Relaxed structures from a DFT study of a 5-layer stack of WS2 in AbA CaC AbA CaC AcA stacking; sites lettered from the bottom, anions in capitals

They can include metastable forms, forms that only their symmetry keeps from distorting, and reference structures, such as a clean host or a free molecule. Many lattices were held, and may come from another functional.

A free-standing sheet (10 S and 5 W atoms), relaxed in r2SCAN+rVV10:
15
Lattice="2.7482 -1.5867 0 2.7482 1.5867 0 0 0 43" pbc="T T F"
S 0 0 7.427
W 1.832 0 8.992
S 0 0 10.556
S 3.664 0 13.685
W 0 0 15.25
S 3.664 0 16.815
S 0 0 19.934
W 1.832 0 21.498
S 0 0 23.063
S 3.664 0 26.182
W 0 0 27.747
S 3.664 0 29.312
S 0 0 32.448
W 3.664 0 34.014
S 0 0 35.578

A free-standing sheet (10 S and 5 W atoms), relaxed in rev-vdW-DF2:
15
Lattice="2.7455 -1.5851 0 2.7455 1.5851 0 0 0 43" pbc="T T F"
S 0 0 7.501
W 1.83 0 9.08
S 0 0 10.659
S 3.661 0 13.71
W 0 0 15.29
S 3.661 0 16.869
S 0 0 19.92
W 1.83 0 21.499
S 0 0 23.078
S 3.661 0 26.128
W 0 0 27.708
S 3.661 0 29.288
S 0 0 32.344
W 3.661 0 33.924
S 0 0 35.502

A free-standing sheet (10 S and 5 W atoms), relaxed in optB86b-vdW:
15
Lattice="2.7439 -1.5842 0 2.7439 1.5842 0 0 0 43" pbc="T T F"
S 0 0 7.465
W 1.829 0 9.044
S 0 0 10.624
S 3.659 0 13.692
W 0 0 15.272
S 3.659 0 16.852
S 0 0 19.919
W 1.829 0 21.498
S 0 0 23.078
S 3.659 0 26.144
W 0 0 27.724
S 3.659 0 29.305
S 0 0 32.381
W 3.659 0 33.961
S 0 0 35.54

A free-standing sheet (10 S and 5 W atoms), relaxed in LDA:
15
Lattice="2.7114 -1.5654 0 2.7114 1.5654 0 0 0 43" pbc="T T F"
S 0 0 7.788
W 1.808 0 9.353
S 0 0 10.919
S 3.615 0 13.857
W 0 0 15.424
S 3.615 0 16.99
S 0 0 19.932
W 1.808 0 21.498
S 0 0 23.064
S 3.615 0 26.005
W 0 0 27.572
S 3.615 0 29.138
S 0 0 32.087
W 3.615 0 33.654
S 0 0 35.219
